Relaxed structures from a DFT study of an N vacancy near the interface of Si3N4 on the polar faces of GaN

They can include metastable forms and reference structures, such as a clean host or a free molecule. Learned potentials proposed many of the starting structures, and made any amorphous part.

A reaction's end (Ga75H23N145Si50, charge +1), relaxed in r2SCAN:
293
Lattice="11.4786 0 0 -0.4415 11.4701 0 -0.2932 -0.2245 23.9293" pbc="T T T"
N 10.178 1.246 0.434
N 0.053 6.631 0.538
N 9.196 4.406 0.683
N 1.703 0.44 0.845
N 6.997 1.984 0.81
N 3.849 2.718 0.843
N 0.776 3.575 0.833
N 6.142 4.992 0.766
N 2.188 8.861 0.835
N 10.559 9.644 0.767
N 4.316 11.096 0.787
N 3.079 5.782 0.892
N 8.342 7.339 0.888
N 5.285 8.09 0.875
N 7.444 10.462 0.976
Ga 8.75 2.506 1.24
Ga 0.418 1.689 1.348
Ga 10.164 7.845 1.323
Ga 9.265 10.995 1.298
Ga 5.696 3.187 1.409
Ga 10.961 4.879 1.411
Ga 4.776 6.273 1.401
Ga 1.795 7.033 1.36
Ga 7.061 8.649 1.417
Ga 0.858 10.19 1.375
Ga 6.531 0.295 1.45
Ga 3.387 0.907 1.455
Ga 2.593 4.084 1.461
Ga 7.86 5.56 1.453
Ga 3.935 9.346 1.485
N 0.371 1.748 3.329
N 8.802 2.511 3.267
N 10.972 4.835 3.335
N 10.139 7.854 3.287
N 7.101 8.65 3.327
N 9.255 10.957 3.277
N 6.537 0.205 3.405
N 3.49 0.944 3.414
N 5.656 3.281 3.379
N 2.581 4.006 3.407
N 7.878 5.558 3.377
N 4.833 6.355 3.413
N 1.705 7.091 3.351
N 3.942 9.351 3.432
N 0.838 10.126 3.353
Ga 5.355 8.127 3.89
Ga 1.689 0.455 3.981
Ga 10.106 1.253 3.981
Ga 7.017 2.01 3.953
Ga 3.906 2.735 4.028
Ga 0.808 3.513 3.99
Ga 9.215 4.272 3.976
Ga 6.109 5.046 4.025
Ga 3.026 5.81 3.975
Ga -0.042 6.6 4.005
Ga 8.388 7.345 3.964
Ga 2.127 8.856 4.016
Ga 10.548 9.654 3.956
Ga 7.493 10.454 3.955
Ga 4.356 11.154 4.061
H 5.883 8.338 5.497
N 10.09 1.242 5.946
N 6.987 1.993 5.928
N 0.78 3.498 5.946
N 9.187 4.28 5.929
N 2.952 5.75 5.94
N 8.381 7.337 5.916
N 10.508 9.652 5.92
N 7.485 10.467 5.918
N 1.682 0.455 5.959
N 3.896 2.724 5.982
N 6.074 5.087 5.974
N -0.078 6.568 5.953
N 2.051 8.868 5.963
N 4.341 11.088 6.01
H 4.415 7.846 6.497
Ga 7.169 8.687 6.527
Ga 6.554 0.205 6.598
Ga 3.437 0.951 6.63
Ga 0.369 1.73 6.627
Ga 8.75 2.496 6.584
Ga 5.66 3.244 6.601
Ga 2.533 3.975 6.607
Ga 10.958 4.78 6.589
Ga 7.87 5.567 6.563
Ga 1.68 7.064 6.6
Ga 10.127 7.876 6.594
Ga 0.762 10.164 6.625
Ga 9.232 10.943 6.603
Ga 4.649 6.173 6.693
Ga 3.721 9.398 6.706
N 6.954 8.616 8.442
N 8.744 2.493 8.534
N 5.653 3.232 8.545
N 10.977 4.784 8.538
N 7.862 5.562 8.494
N 1.701 7.082 8.539
N 10.09 7.903 8.54
N 6.53 0.19 8.553
N 3.432 0.96 8.579
N 0.373 1.719 8.596
N 2.557 4.005 8.563
N 4.763 6.255 8.598
N 3.856 9.367 8.601
N 0.795 10.144 8.592
N 9.195 10.904 8.56
Ga 9.192 4.296 9.129
Ga -0.077 6.593 9.143
Ga 8.315 7.348 9.109
Ga 5.204 8.071 9.139
Ga 10.069 1.224 9.2
Ga 6.983 1.974 9.193
Ga 3.882 2.745 9.229
Ga 6.127 4.997 9.184
Ga 2.97 5.781 9.235
Ga 7.422 10.395 9.178
Ga 4.306 11.154 9.205
Ga 1.69 0.437 9.295
Ga 0.812 3.503 9.253
Ga 2.09 8.849 9.258
Ga 10.524 9.678 9.292
N 9.185 4.338 11.049
N 8.325 7.378 11.018
N 10.048 1.237 11.134
N 6.133 4.975 11.121
N -0.074 6.63 11.057
N 5.234 8.042 11.066
N 7.413 10.385 11.14
N 4.265 11.092 11.127
N 6.982 1.955 11.154
N 3.884 2.75 11.177
N 0.814 3.52 11.244
N 2.987 5.794 11.163
N 2.128 8.825 11.196
N 1.702 0.421 11.268
N 10.538 9.739 11.315
Ga 6.466 0.152 11.723
Ga 8.762 2.562 11.701
Ga 10.947 4.862 11.66
Ga 7.862 5.621 11.722
Ga 4.785 6.245 11.712
Ga 10.076 7.893 11.731
Ga 6.984 8.583 11.706
Ga 5.656 3.206 11.79
Ga 1.657 7.043 11.834
Ga 3.92 9.277 11.759
Ga 3.47 0.959 11.883
Ga 0.334 1.703 11.861
Ga 2.591 4.041 11.941
Ga 9.111 10.995 11.873
Ga 0.914 10.1 12.027
H 0.188 1.509 13.395
H 3.717 1.106 13.454
N 8.94 2.947 13.549
N 6.103 -0.006 13.552
N 10.788 5.195 13.586
N 8.078 5.773 13.631
N 5.009 6.097 13.602
N 9.991 7.815 13.625
N 6.979 8.277 13.589
N 1.396 7.119 13.747
N 4.055 8.675 13.741
N 2.951 4.267 13.804
N 9.026 -0.018 13.925
N 5.579 3.124 13.869
H -0.019 4.531 14.007
N 1.562 9.807 13.959
H 6.552 3.376 14.086
Si 9.145 4.568 14.085
H 4.259 9.612 14.127
Si 8.397 7.416 14.151
Si 5.492 7.604 14.198
Si -0.224 6.832 14.268
Si 4.556 4.643 14.361
H 0.449 2.654 14.456
Si 2.379 8.329 14.487
H 9.327 10.957 14.474
Si 5.611 1.323 14.591
Si 6.963 11.163 14.62
Si 8.839 1.708 14.711
N 0.551 3.397 15.151
N 7.264 1.363 15.284
Si 2.176 3.897 15.274
Si 0.895 10.594 15.253
N 1.523 0.801 15.505
N 10.67 10.639 15.675
N 9.201 4.321 15.751
N 4.661 0.452 15.907
N 10.099 1.83 15.906
N 3.371 2.731 15.852
N 5.694 7.641 15.906
N 8.469 7.851 15.855
N 6.592 10.164 15.928
N -0.388 6.782 16.014
N 4.715 4.824 16.089
Si 10.614 3.454 16.175
N 2.806 8.036 16.171
Si -0.1 0.799 16.281
Si 3.023 1.168 16.282
H 9.039 5.109 16.364
N 1.958 5.248 16.399
Si 7.04 8.578 16.445
Si 9.806 7.578 16.898
Si 4.377 7.92 16.903
N 1.291 10.022 16.894
Si 5.276 10.856 16.922
Si 4.544 3.333 16.985
H 6.434 2.058 17.072
Si 3.452 5.385 17.205
Si 0.505 5.746 17.152
Si -0.363 10.191 17.296
N 4.251 9.57 17.531
N 11.077 4.202 17.614
Si 2.513 9.164 17.604
N 5.703 2.354 17.724
H 6.815 6.034 17.84
N 2.599 1.341 17.931
N 10.306 8.908 17.938
N -0.14 0.31 18.002
N 9.402 6.426 18.087
N 4.07 6.69 18.103
N 6.861 0.111 18.174
N 3.503 3.993 18.202
N 7.091 8.757 18.154
H 2.049 0.602 18.343
N 0.613 6.742 18.587
H 8.749 2.131 18.652
Si 7.933 5.981 18.795
Si 2.679 2.721 18.938
Si 7.38 10.351 18.88
N 9.648 2.197 19.124
Si 10.07 3.877 19.054
Si 5.924 1.265 19.154
N 8.363 4.418 19.34
N 2.115 8.845 19.338
Si 10.369 0.676 19.417
Si 10.574 6.503 19.369
N 8.986 10.663 19.504
Si 10.119 9.289 19.643
Si 6.509 8.115 19.72
Si 4.284 6.269 19.826
Si 1.614 7.262 19.939
N 4.987 -0.073 19.957
N 1.304 3.019 19.965
N 3.817 2.294 20.129
N 10.938 4.97 20.077
N 5.437 4.895 20.174
N 7.507 6.853 20.249
N 2.572 5.853 20.272
N 9.912 7.762 20.316
N 4.902 7.914 20.276
N 6.647 9.744 20.318
N 6.408 2.465 20.375
Si 7.123 4.03 20.438
N 2.152 0.312 20.514
Si 1.136 4.648 20.608
N -0.021 9.883 20.599
Si 1.725 10.057 20.587
Si 3.785 0.733 20.799
Si 4.904 3.36 20.759
Si 4.789 9.728 20.805
N 10.998 0.932 21.135
Si 1.139 1.592 21.054
H -0.381 10.696 21.115
Si 8.706 7.369 21.464
H 0.174 8.231 21.52
N 0.718 7.368 21.563
N 3.147 9.868 21.684
Si 7.274 10.083 21.911
N 8.374 0.281 22.138
N 7.373 4.299 22.178
N 0.791 4.828 22.321
N 8.223 8.741 22.321
H 7.562 0.838 22.43
N 4.527 3.634 22.42
N 9.561 6.024 22.362
N 5.541 10.139 22.409
N 4.088 0.934 22.479
Si 9.814 1.261 22.486
N 1.685 2.296 22.54
N 10.132 3.036 22.516
H 5.502 6.123 22.567
Si -0.147 6.236 22.639
Si 8.982 4.395 22.831
Si 5.796 4.723 22.938
Si 3.437 2.402 23.046
Si 0.392 3.352 23.037
Si 4.062 10.822 22.957
H 1.957 8.635 23.742
H 10.196 9.406 23.675
H 8.03 7.206 23.8
H 4.98 7.908 23.782
H 6.979 10.262 23.913

A reaction's end (Ga75H23N145Si50, charge +1), relaxed in r2SCAN:
293
Lattice="11.4786 0 0 -0.4415 11.4701 0 -0.2932 -0.2245 23.9293" pbc="T T T"
H 7.232 10.352 0.015
N 10.157 1.229 0.443
N 0.028 6.62 0.541
N 9.182 4.393 0.682
N 1.678 0.431 0.841
N 6.988 1.957 0.806
N 3.836 2.711 0.835
N 0.759 3.561 0.833
N 6.134 4.969 0.753
N 2.148 8.849 0.806
N 10.531 9.63 0.775
N 4.298 11.091 0.777
N 3.044 5.767 0.857
N 8.312 7.336 0.908
N 5.26 8.071 0.877
N 7.415 10.411 1.006
Ga 8.737 2.491 1.243
Ga 10.139 7.832 1.334
Ga 9.233 10.975 1.303
Ga 3.365 0.902 1.441
Ga 0.396 1.679 1.353
Ga 5.686 3.164 1.4
Ga 10.947 4.867 1.411
Ga 7.847 5.546 1.449
Ga 4.748 6.236 1.352
Ga 1.773 7.023 1.351
Ga 3.893 9.338 1.441
Ga 0.831 10.181 1.371
Ga 6.519 0.27 1.45
Ga 2.574 4.074 1.457
Ga 7.019 8.61 1.495
N 0.35 1.74 3.335
N 8.79 2.495 3.268
N 10.963 4.826 3.335
N 1.686 7.083 3.341
N 10.107 7.843 3.303
N 9.224 10.933 3.291
N 6.525 0.182 3.411
N 3.462 0.949 3.399
N 5.65 3.252 3.366
N 2.565 3.998 3.402
N 7.874 5.538 3.372
N 4.803 6.275 3.353
N 7.017 8.587 3.419
N 3.883 9.347 3.376
N 0.811 10.122 3.353
Ga 5.223 8.044 3.832
Ga 1.67 0.452 3.983
Ga 10.089 1.237 3.989
Ga 7.009 1.99 3.957
Ga 3.896 2.735 4.024
Ga 0.799 3.507 3.996
Ga 9.211 4.255 3.976
Ga 6.111 5.012 4.016
Ga 3.006 5.798 3.976
Ga -0.057 6.592 4.006
Ga 8.362 7.316 3.992
Ga 2.102 8.852 4.001
Ga 10.531 9.642 3.968
Ga 7.478 10.42 3.988
Ga 4.314 11.162 4.045
H 5.668 9.828 4.92
H 5.485 9.225 5.348
N 6.997 1.991 5.931
N 9.214 4.273 5.928
N 3.044 5.834 5.937
N 8.357 7.334 5.941
N 10.529 9.648 5.932
N 1.679 0.465 5.959
N 10.093 1.23 5.954
N 3.9 2.754 5.974
N 0.818 3.523 5.952
N 6.108 5.064 5.954
N -0.064 6.58 5.955
N 2.112 8.875 5.957
N 7.478 10.408 5.972
N 4.306 11.167 6.018
Ga 6.554 0.217 6.611
Ga 3.422 0.996 6.638
Ga 0.378 1.748 6.627
Ga 8.758 2.493 6.588
Ga 5.664 3.265 6.594
Ga 2.589 4.046 6.601
Ga 10.978 4.787 6.592
Ga 7.885 5.543 6.563
Ga 4.814 6.42 6.561
Ga 1.71 7.079 6.594
Ga 10.128 7.879 6.605
Ga 7.124 8.622 6.645
Ga 0.79 10.17 6.628
Ga 9.238 10.927 6.624
Ga 3.783 9.428 6.686
N 8.758 2.501 8.537
N 5.665 3.25 8.54
N 10.992 4.796 8.54
N 7.883 5.572 8.495
N 4.794 6.315 8.522
N 1.716 7.098 8.531
N 10.111 7.911 8.549
N 7.001 8.633 8.542
N 6.546 0.202 8.564
N 3.441 0.98 8.585
N 0.39 1.737 8.597
N 2.58 4.034 8.554
N 3.888 9.367 8.579
N 0.817 10.156 8.594
N 9.22 10.916 8.577
Ga 9.207 4.303 9.133
Ga -0.053 6.602 9.145
Ga 8.35 7.343 9.142
Ga 10.089 1.239 9.206
Ga 6.992 1.994 9.194
Ga 3.897 2.767 9.226
Ga 0.837 3.524 9.246
Ga 6.127 5.031 9.151
Ga 3.019 5.813 9.194
Ga 5.233 8.085 9.161
Ga 2.114 8.859 9.25
Ga 7.45 10.422 9.209
Ga 4.319 11.168 9.198
Ga 1.703 0.453 9.298
Ga 10.546 9.687 9.302
N 8.348 7.383 11.044
N 10.064 1.249 11.14
N 9.198 4.347 11.052
N 6.141 4.994 11.1
N 3.01 5.81 11.138
N -0.056 6.64 11.059
N 5.248 8.057 11.084
N 4.277 11.102 11.121
N 6.993 1.969 11.155
N 3.897 2.764 11.173
N 0.831 3.534 11.239
N 2.147 8.838 11.19
N 7.431 10.403 11.163
N 1.716 0.432 11.27
N 10.556 9.748 11.323
Ga 6.477 0.166 11.726
Ga 8.775 2.571 11.703
Ga 10.961 4.872 11.66
Ga 7.87 5.625 11.724
Ga 4.799 6.257 11.712
Ga 10.098 7.902 11.743
Ga 7.002 8.595 11.714
Ga 5.668 3.226 11.781
Ga 1.678 7.051 11.825
Ga 3.934 9.291 11.769
Ga 3.486 0.974 11.876
Ga 0.352 1.719 11.86
Ga 2.606 4.06 11.928
Ga 9.13 11.009 11.886
Ga 0.93 10.11 12.028
H 3.745 1.12 13.449
H 0.21 1.521 13.395
N 6.106 -0.003 13.552
N 8.947 2.951 13.552
N 10.796 5.199 13.587
N 8.084 5.776 13.635
N 5.017 6.102 13.602
N 10.002 7.819 13.634
N 6.987 8.282 13.596
N 1.406 7.123 13.742
N 4.062 8.682 13.747
N 2.956 4.276 13.798
N 9.032 -0.011 13.932
N 5.585 3.133 13.865
H -0.013 4.533 14.007
N 1.569 9.811 13.96
H 6.557 3.382 14.087
Si 9.152 4.572 14.086
H 4.266 9.616 14.138
Si 8.405 7.419 14.155
Si 5.5 7.608 14.2
Si -0.214 6.834 14.271
Si 4.562 4.647 14.359
H 0.452 2.655 14.454
Si 2.386 8.331 14.487
H 9.329 10.963 14.486
Si 5.608 1.327 14.586
Si 6.965 11.167 14.621
Si 8.841 1.713 14.714
N 0.555 3.398 15.149
N 7.264 1.368 15.283
Si 2.179 3.901 15.267
Si 0.896 10.593 15.255
N 1.522 0.8 15.504
N 10.671 10.638 15.677
N 3.373 2.732 15.845
N 9.208 4.324 15.751
N 4.66 0.451 15.904
N 10.102 1.832 15.909
N 5.697 7.642 15.908
N 8.473 7.853 15.859
N 6.593 10.165 15.927
N -0.383 6.783 16.017
N 4.715 4.826 16.088
Si 10.619 3.455 16.174
N 2.808 8.035 16.171
Si -0.1 0.798 16.283
Si 3.023 1.17 16.277
H 9.046 5.11 16.366
N 1.958 5.249 16.396
Si 7.042 8.58 16.445
Si 9.809 7.577 16.9
Si 4.378 7.92 16.904
N 1.291 10.021 16.895
Si 5.274 10.855 16.92
Si 4.543 3.333 16.981
H 6.431 2.056 17.068
Si 3.452 5.386 17.203
Si 0.506 5.745 17.155
Si -0.362 10.189 17.299
N 4.251 9.569 17.532
N 11.08 4.201 17.615
Si 2.513 9.161 17.604
N 5.7 2.352 17.721
H 6.812 6.035 17.836
N 2.595 1.343 17.925
N 10.307 8.907 17.943
N -0.142 0.307 18.004
N 9.4 6.425 18.088
N 4.068 6.689 18.103
N 6.859 0.109 18.173
N 3.5 3.993 18.198
N 7.089 8.757 18.156
H 2.047 0.602 18.336
H 8.75 2.128 18.643
N 0.609 6.738 18.591
Si 7.929 5.98 18.793
Si 2.672 2.722 18.933
Si 7.376 10.349 18.882
Si 5.92 1.262 19.15
N 9.645 2.194 19.122
Si 10.066 3.875 19.052
N 8.358 4.414 19.333
N 2.111 8.841 19.338
Si 10.364 0.674 19.417
Si 10.569 6.501 19.372
N 8.982 10.66 19.507
Si 10.115 9.286 19.646
Si 6.505 8.113 19.719
Si 4.279 6.267 19.826
Si 1.61 7.259 19.942
N 4.981 -0.077 19.954
N 1.298 3.017 19.963
N 3.81 2.292 20.122
N 10.93 4.967 20.079
N 5.433 4.892 20.171
N 7.501 6.849 20.248
N 2.569 5.85 20.275
N 9.904 7.76 20.32
N 4.898 7.913 20.276
N 6.642 9.743 20.32
N 6.401 2.461 20.369
Si 7.118 4.024 20.429
N 2.145 0.309 20.508
Si 1.128 4.644 20.61
N -0.025 9.878 20.604
Si 1.72 10.054 20.585
Si 3.778 0.732 20.792
Si 4.897 3.357 20.751
Si 4.784 9.724 20.803
N 10.991 0.926 21.135
Si 1.132 1.588 21.05
H -0.385 10.691 21.119
Si 8.696 7.362 21.467
H 0.167 8.225 21.524
N 0.708 7.361 21.567
N 3.141 9.866 21.681
Si 7.265 10.081 21.916
N 8.366 0.273 22.146
N 7.368 4.287 22.17
N 0.777 4.821 22.322
N 8.207 8.732 22.328
N 4.518 3.629 22.412
N 9.547 6.016 22.363
N 5.534 10.136 22.411
H 7.56 0.82 22.472
N 4.08 0.933 22.471
Si 9.805 1.25 22.488
N 1.676 2.291 22.537
N 10.123 3.024 22.519
H 5.502 6.114 22.565
Si -0.163 6.228 22.64
Si 8.972 4.385 22.83
Si 5.794 4.71 22.926
Si 4.054 10.823 22.95
Si 3.427 2.4 23.038
Si 0.381 3.343 23.037
H 1.896 8.618 23.711
H 10.163 9.388 23.683
H 7.982 7.248 23.823
H 5.003 7.905 23.785

A reaction's end (Ga75H23N145Si50, charge +1), relaxed in r2SCAN:
293
Lattice="11.4786 0 0 -0.4415 11.4701 0 -0.2932 -0.2245 23.9293" pbc="T T T"
H 7.221 10.272 0.029
N 10.146 1.237 0.445
N 0.022 6.631 0.546
N 9.177 4.408 0.686
N 1.667 0.444 0.83
N 6.984 1.972 0.8
N 3.829 2.727 0.831
N 0.756 3.573 0.836
N 6.123 4.99 0.765
N 2.125 8.859 0.781
N 10.511 9.639 0.772
N 4.291 11.118 0.757
N 3.053 5.786 0.886
N 8.287 7.362 0.937
N 5.249 8.09 0.891
N 7.398 10.399 1.016
Ga 8.731 2.502 1.241
Ga 10.125 7.842 1.339
Ga 9.212 10.978 1.308
Ga 6.516 0.277 1.431
Ga 3.354 0.918 1.431
Ga 0.386 1.688 1.351
Ga 5.68 3.176 1.397
Ga 10.943 4.879 1.414
Ga 4.75 6.267 1.4
Ga 1.769 7.037 1.354
Ga 3.87 9.365 1.4
Ga 0.812 10.194 1.355
Ga 2.573 4.09 1.462
Ga 7.841 5.56 1.455
Ga 6.983 8.616 1.568
N 0.338 1.75 3.333
N 8.787 2.503 3.265
N 10.962 4.835 3.337
N 1.686 7.098 3.346
N 10.093 7.847 3.306
N 3.834 9.424 3.31
N 0.778 10.139 3.336
N 9.191 10.934 3.299
N 6.519 0.194 3.393
N 3.449 0.975 3.386
N 5.646 3.267 3.362
N 2.564 4.021 3.412
N 7.872 5.546 3.379
N 4.814 6.344 3.414
N 6.96 8.602 3.5
Ga 7.006 1.994 3.946
Ga 5.135 8.157 3.913
Ga 1.662 0.461 3.969
Ga 10.078 1.234 3.984
Ga 3.893 2.749 4.019
Ga 0.797 3.514 3.992
Ga 9.212 4.259 3.977
Ga 6.108 5.026 4.016
Ga 3.02 5.821 3.979
Ga -0.057 6.601 4.009
Ga 8.349 7.321 4.014
Ga 2.078 8.883 3.982
Ga 10.507 9.649 3.965
Ga 7.433 10.425 4.008
Ga 4.316 11.189 4.013
H 4.691 8.563 5.508
N 1.677 0.462 5.947
N 7.023 1.938 5.922
N 0.827 3.511 5.95
N 9.24 4.246 5.93
N 2.064 8.891 5.939
N 10.507 9.639 5.929
N 10.087 1.201 5.951
N 3.906 2.756 5.972
N 6.168 4.945 5.954
N 3.092 5.841 5.955
N -0.021 6.563 5.957
N 8.43 7.29 5.95
N 7.419 10.342 5.968
N 4.321 11.209 5.966
H 5.87 7.488 6.468
Ga 6.553 0.176 6.603
Ga 3.42 0.998 6.617
Ga 0.373 1.732 6.62
Ga 8.769 2.472 6.588
Ga 5.694 3.176 6.595
Ga 2.585 4.029 6.605
Ga 10.996 4.778 6.594
Ga 7.922 5.512 6.571
Ga 1.74 7.089 6.597
Ga 10.167 7.857 6.606
Ga 3.755 9.495 6.57
Ga 0.765 10.172 6.618
Ga 9.206 10.899 6.616
Ga 4.855 6.12 6.684
Ga 7.183 8.557 6.662
N 8.766 2.482 8.538
N 5.678 3.214 8.544
N 11.005 4.78 8.543
N 7.894 5.549 8.505
N 1.736 7.077 8.532
N 3.919 9.328 8.478
N 6.557 0.175 8.556
N 3.452 0.953 8.568
N 0.394 1.72 8.59
N 2.587 4.009 8.557
N 4.801 6.249 8.588
N 10.13 7.892 8.552
N 7.034 8.616 8.563
N 0.826 10.139 8.583
N 9.223 10.897 8.571
Ga 9.223 4.282 9.138
Ga -0.036 6.586 9.148
Ga 5.256 8.06 9.135
Ga 10.096 1.217 9.203
Ga 7.005 1.96 9.198
Ga 3.907 2.737 9.225
Ga 0.842 3.501 9.248
Ga 6.16 4.979 9.191
Ga 3.011 5.782 9.223
Ga 8.371 7.322 9.153
Ga 2.143 8.846 9.216
Ga 7.46 10.399 9.216
Ga 4.33 11.129 9.168
Ga 1.711 0.434 9.284
Ga 10.557 9.669 9.297
N 10.072 1.231 11.139
N 9.21 4.329 11.056
N 6.156 4.966 11.126
N -0.046 6.624 11.062
N 8.36 7.361 11.052
N 5.254 8.037 11.064
N 4.286 11.074 11.097
N 7.002 1.947 11.159
N 3.905 2.744 11.172
N 0.838 3.516 11.24
N 3.013 5.79 11.155
N 2.161 8.824 11.166
N 7.44 10.386 11.17
N 1.722 0.416 11.253
N 10.564 9.732 11.319
Ga 6.48 0.145 11.723
Ga 8.784 2.554 11.707
Ga 10.972 4.856 11.665
Ga 7.885 5.607 11.736
Ga 4.808 6.24 11.71
Ga 10.108 7.888 11.745
Ga 7.008 8.575 11.707
Ga 5.674 3.197 11.791
Ga 1.686 7.042 11.825
Ga 3.943 9.27 11.756
Ga 3.491 0.947 11.862
Ga 0.361 1.699 11.858
Ga 2.612 4.038 11.935
Ga 9.138 10.993 11.889
Ga 0.941 10.095 12.012
H 3.722 1.084 13.433
H 0.225 1.503 13.394
N 6.107 -0.005 13.552
N 8.954 2.944 13.555
N 10.803 5.193 13.592
N 8.091 5.768 13.645
N 5.022 6.095 13.602
N 10.006 7.813 13.636
N 6.991 8.273 13.592
N 1.41 7.122 13.741
N 4.068 8.675 13.738
N 2.957 4.271 13.802
N 9.038 -0.018 13.934
N 5.585 3.122 13.871
H -0.006 4.528 14.016
N 1.574 9.809 13.953
H 6.557 3.374 14.089
Si 9.16 4.564 14.093
H 4.272 9.612 14.123
Si 8.409 7.414 14.156
Si 5.504 7.602 14.199
Si -0.209 6.83 14.273
Si 4.562 4.644 14.361
H 0.457 2.648 14.463
Si 2.391 8.331 14.483
H 9.335 10.957 14.491
Si 5.621 1.324 14.595
Si 6.97 11.161 14.619
Si 8.849 1.706 14.716
N 0.558 3.393 15.157
Si 0.902 10.592 15.249
N 7.272 1.361 15.285
Si 2.181 3.901 15.272
N 1.529 0.799 15.502
N 10.677 10.638 15.675
N 3.376 2.735 15.849
N 9.212 4.319 15.758
N 4.665 0.455 15.906
N 10.107 1.828 15.912
N 5.7 7.642 15.907
N 8.475 7.854 15.859
N 6.595 10.165 15.928
N -0.381 6.783 16.02
N 4.716 4.83 16.088
Si 10.622 3.452 16.184
N 2.813 8.038 16.167
Si -0.092 0.797 16.282
Si 3.026 1.173 16.279
H 9.054 5.11 16.368
N 1.957 5.253 16.396
Si 7.045 8.58 16.447
Si 9.811 7.58 16.902
Si 4.382 7.923 16.902
N 1.295 10.02 16.89
Si 5.278 10.858 16.922
Si 4.543 3.339 16.984
H 6.435 2.066 17.07
Si 3.452 5.393 17.201
Si 0.507 5.747 17.159
Si -0.357 10.19 17.297
N 4.254 9.572 17.532
N 11.083 4.205 17.621
Si 2.517 9.164 17.603
N 5.703 2.361 17.722
H 6.814 6.038 17.841
N 2.592 1.352 17.925
N 10.309 8.91 17.943
N -0.137 0.308 18.004
N 9.401 6.43 18.093
N 4.068 6.696 18.103
N 6.861 0.116 18.172
N 3.499 4.002 18.197
N 7.091 8.762 18.157
H 2.045 0.611 18.338
H 8.753 2.135 18.64
N 0.608 6.744 18.594
Si 7.93 5.986 18.799
Si 2.668 2.733 18.931
Si 7.378 10.356 18.881
N 9.648 2.201 19.118
Si 10.067 3.882 19.058
Si 5.922 1.271 19.15
N 8.36 4.422 19.344
N 2.11 8.849 19.337
Si 10.367 0.68 19.416
Si 10.568 6.51 19.378
N 8.984 10.668 19.505
Si 10.115 9.293 19.646
Si 6.505 8.122 19.721
Si 4.279 6.276 19.826
N 4.979 -0.064 19.948
Si 1.609 7.268 19.945
N 1.295 3.028 19.963
N 3.808 2.307 20.118
N 10.929 4.977 20.084
N 5.432 4.903 20.171
N 2.569 5.86 20.278
N 7.5 6.858 20.252
N 9.9 7.77 20.324
N 4.896 7.923 20.275
N 6.642 9.752 20.319
N 6.399 2.471 20.373
Si 7.116 4.035 20.438
N 2.141 0.322 20.503
Si 1.128 4.654 20.614
N -0.025 9.887 20.603
Si 1.719 10.067 20.581
Si 3.774 0.747 20.783
Si 4.895 3.369 20.752
Si 4.782 9.736 20.799
N 10.989 0.936 21.136
Si 1.129 1.599 21.05
H -0.386 10.699 21.119
Si 8.692 7.373 21.474
H 0.165 8.236 21.525
N 0.706 7.371 21.569
N 3.139 9.882 21.674
Si 7.26 10.096 21.917
N 8.362 0.287 22.144
N 7.36 4.303 22.179
N 0.776 4.833 22.327
N 8.2 8.745 22.332
N 4.512 3.647 22.412
N 9.543 6.029 22.37
N 5.531 10.152 22.405
H 7.556 0.837 22.466
N 4.077 0.954 22.46
Si 9.801 1.261 22.49
N 1.671 2.304 22.536
N 10.118 3.036 22.523
H 5.495 6.133 22.569
Si -0.166 6.239 22.645
Si 8.966 4.399 22.835
Si 5.783 4.731 22.936
Si 4.051 10.845 22.938
Si 3.422 2.416 23.034
Si 0.377 3.355 23.04
H 1.857 8.612 23.687
H 10.129 9.393 23.68
H 5.026 7.902 23.8
H 7.936 7.305 23.855
